Relaxed structures: Fm-3m Pt(111) on Pnnm Pd2B(101)

13 cells of Pt(111) on 3 of Pd2B(101), with [1-32] along [1-1-1]; the film is strained by +3.7% and −3.7% in the plane and +0.1% along its normal. The learned potential PET-MAD placed the film on the substrate, for up to three pairs of terminations. DFT then relaxed up to 6 Å on each side of the interface, with the rest of the substrate held and the rest of the film rigid, and the same atoms of each slab alone.

The interface (B30Pd60Pt78), relaxed in r2SCAN+rVV10:
168
Lattice="5.1326 5.652 0 -10.2652 5.652 0 0 0 38.4" pbc="T T F"
Pd -4.381 3.163 6.949
Pd 0.751 3.163 6.949
Pd -4.381 8.815 6.949
Pd -8.448 5.99 6.95
Pd -3.316 5.99 6.95
Pd 1.817 5.99 6.95
B -0.004 1.282 7.315
B -2.565 4.111 7.315
B 2.567 4.111 7.315
B -5.136 6.934 7.315
B -0.004 6.934 7.315
B -2.565 9.763 7.315
Pd -1.741 2.33 7.994
Pd -5.954 5.154 7.995
Pd -0.822 5.154 7.995
Pd 4.311 5.154 7.995
Pd -6.873 7.982 7.994
Pd -1.741 7.982 7.994
Pd 0.751 1.424 9.351
Pd -3.314 4.251 9.351
Pd 1.819 4.251 9.351
Pd -4.381 7.076 9.351
Pd 0.751 7.076 9.351
Pd -3.314 9.902 9.351
B -5.126 5.212 9.949
B 0.007 5.212 9.949
B -5.126 10.864 9.949
B -2.574 2.389 9.95
B -7.707 8.041 9.95
B -2.574 8.041 9.95
Pd -5.926 3.394 10.623
Pd -0.793 3.394 10.623
Pd -6.901 6.223 10.622
Pd -1.768 6.223 10.622
Pd 3.364 6.223 10.622
Pd -5.926 9.046 10.623
Pd -3.365 2.492 11.906
Pd 1.768 2.492 11.906
Pd -9.467 5.318 11.906
Pd -4.334 5.318 11.906
Pd 0.798 5.318 11.906
Pd -3.365 8.144 11.906
B -5.133 3.482 12.566
B 0 3.482 12.566
B -7.699 6.308 12.566
B -2.566 6.308 12.566
B 2.566 6.308 12.566
B -5.133 9.134 12.566
Pd -0.798 1.645 13.226
Pd -6.9 4.471 13.226
Pd -1.768 4.471 13.226
Pd 3.365 4.471 13.226
Pd -5.931 7.297 13.226
Pd -0.798 7.297 13.226
Pd -4.329 3.588 14.509
Pd 0.78 3.598 14.501
Pd -8.534 6.395 14.489
Pd -3.367 6.417 14.52
Pd 1.71 6.397 14.489
Pd -4.305 9.223 14.504
B -7.659 4.63 15.22
B 2.577 4.632 15.193
B -0.003 1.84 15.285
B -2.587 4.639 15.289
B -5.147 7.48 15.262
B 0.008 7.481 15.287
Pd -1.898 2.714 15.576
Pd -5.818 5.561 15.645
Pd 4.414 5.574 15.594
Pd -7.03 8.361 15.589
Pd -0.762 5.59 15.7
Pd -1.826 8.402 15.68
Pd 1.64 4.679 17.055
Pd -8.642 4.763 17.075
Pd 0.904 1.801 17.2
Pd -3.467 4.558 17.236
Pd -4.22 7.484 17.173
Pd 0.823 7.467 17.254
Pd -1.731 1.099 17.782
Pd -0.873 3.813 17.795
Pd -6.798 6.797 17.834
Pd -6.041 9.55 17.769
Pd -6.102 4.035 17.919
Pd -1.747 6.823 17.911
B 2.321 3.129 18.343
B 0.012 5.652 18.287
B -4.896 5.778 18.412
B -0.03 0.147 18.59
B -3.426 9.014 18.619
B -2.798 2.865 18.691
Pt 1.131 4.328 19.778
Pt -8.741 5.164 19.881
Pt -3.369 5.934 19.905
Pt -0.026 1.745 19.999
Pt -4.478 3.38 19.997
Pt -4.834 8.204 19.96
Pt -7.572 7.857 20.14
Pt -2.097 8.541 20.107
Pt 3.903 4.85 20.2
Pt -6.056 5.623 20.18
Pt -0.47 6.403 20.179
Pt 2.238 6.924 20.16
Pt -1.727 3.839 20.264
Pt -0.168 3.304 22.393
Pt 2.551 3.739 22.377
Pt -7.337 4.562 22.369
Pt -4.561 5.019 22.385
Pt -1.808 5.476 22.425
Pt 0.97 5.878 22.403
Pt 3.766 6.375 22.433
Pt -8.88 6.752 22.355
Pt -6.117 7.216 22.408
Pt -3.382 7.61 22.353
Pt -0.598 8.071 22.411
Pt -4.935 9.806 22.398
Pt -2.996 2.856 22.464
Pt 1.297 2.709 24.641
Pt 2.473 5.319 24.637
Pt -7.4 6.179 24.634
Pt -4.62 6.64 24.647
Pt -3.449 9.234 24.636
Pt -1.464 2.293 24.67
Pt -5.804 4.032 24.661
Pt -3.05 4.471 24.654
Pt -0.283 4.894 24.674
Pt -10.153 5.762 24.655
Pt -1.863 7.079 24.652
Pt 0.905 7.497 24.673
Pt -6.216 8.799 24.658
Pt 0.014 1.711 26.889
Pt -4.328 3.45 26.889
Pt -1.565 3.885 26.889
Pt 1.199 4.319 26.889
Pt 3.963 4.754 26.889
Pt -8.671 5.189 26.889
Pt -5.908 5.624 26.889
Pt -3.144 6.059 26.889
Pt -0.38 6.493 26.889
Pt 2.383 6.928 26.889
Pt -7.487 7.798 26.889
Pt -4.723 8.232 26.889
Pt -1.96 8.667 26.889
Pt -2.857 2.868 29.134
Pt -0.094 3.302 29.134
Pt 2.67 3.737 29.134
Pt -7.2 4.607 29.134
Pt -4.437 5.042 29.134
Pt -1.673 5.476 29.134
Pt 1.091 5.911 29.134
Pt 3.854 6.346 29.134
Pt -8.78 6.781 29.134
Pt -6.016 7.215 29.134
Pt -3.252 7.65 29.134
Pt -0.488 8.085 29.134
Pt -4.832 9.824 29.134
Pt -1.394 2.284 31.42
Pt 1.37 2.719 31.42
Pt -5.737 4.024 31.42
Pt -2.973 4.458 31.42
Pt -0.209 4.893 31.42
Pt 2.554 5.328 31.42
Pt -10.08 5.763 31.42
Pt -7.316 6.197 31.42
Pt -4.552 6.632 31.42
Pt -1.789 7.067 31.42
Pt 0.975 7.502 31.42
Pt -6.132 8.806 31.42
Pt -3.368 9.241 31.42

The strained slab of Fm-3m Pt(111) alone (Pt78), relaxed in r2SCAN+rVV10:
78
Lattice="5.1326 5.652 0 -10.2652 5.652 0 0 0 25.6" pbc="T T F"
Pt -0.122 1.672 7.205
Pt -4.466 3.412 7.205
Pt -1.702 3.846 7.205
Pt 1.062 4.281 7.205
Pt 3.825 4.716 7.205
Pt -8.809 5.15 7.205
Pt -6.045 5.586 7.205
Pt -3.281 6.02 7.205
Pt -0.517 6.455 7.205
Pt 2.247 6.89 7.205
Pt -7.624 7.759 7.205
Pt -4.86 8.194 7.205
Pt -2.097 8.629 7.205
Pt -2.968 2.832 9.47
Pt -0.205 3.267 9.47
Pt 2.559 3.702 9.47
Pt -7.311 4.571 9.47
Pt -4.547 5.006 9.47
Pt -1.784 5.441 9.47
Pt 0.98 5.875 9.47
Pt 3.743 6.31 9.47
Pt -8.89 6.745 9.47
Pt -6.127 7.18 9.47
Pt -3.363 7.615 9.47
Pt -0.599 8.05 9.47
Pt -4.942 9.788 9.47
Pt -1.486 2.252 11.696
Pt 1.278 2.687 11.697
Pt -5.829 3.991 11.696
Pt -3.065 4.426 11.696
Pt -0.302 4.861 11.697
Pt 2.462 5.296 11.697
Pt -10.172 5.731 11.697
Pt -7.408 6.165 11.696
Pt -4.644 6.6 11.697
Pt -1.881 7.035 11.696
Pt 0.883 7.469 11.696
Pt -6.224 8.774 11.696
Pt -3.46 9.209 11.696
Pt -0.004 1.662 13.923
Pt -4.346 3.401 13.923
Pt -1.583 3.835 13.923
Pt 1.181 4.27 13.923
Pt 3.945 4.705 13.923
Pt -8.689 5.14 13.923
Pt -5.926 5.574 13.923
Pt -3.162 6.009 13.923
Pt -0.398 6.444 13.923
Pt 2.365 6.879 13.923
Pt -7.505 7.748 13.923
Pt -4.741 8.183 13.923
Pt -1.977 8.618 13.923
Pt -2.875 2.818 16.168
Pt -0.112 3.253 16.168
Pt 2.652 3.688 16.168
Pt -7.218 4.558 16.168
Pt -4.454 4.992 16.168
Pt -1.691 5.427 16.168
Pt 1.073 5.862 16.168
Pt 3.837 6.297 16.168
Pt -8.797 6.731 16.168
Pt -6.034 7.166 16.168
Pt -3.27 7.601 16.168
Pt -0.506 8.036 16.168
Pt -4.849 9.775 16.168
Pt -1.412 2.235 18.454
Pt 1.352 2.67 18.454
Pt -5.755 3.974 18.454
Pt -2.991 4.409 18.454
Pt -0.227 4.844 18.454
Pt 2.536 5.279 18.454
Pt -10.098 5.713 18.454
Pt -7.334 6.148 18.454
Pt -4.57 6.583 18.454
Pt -1.807 7.018 18.454
Pt 0.957 7.452 18.454
Pt -6.149 8.757 18.454
Pt -3.386 9.191 18.454
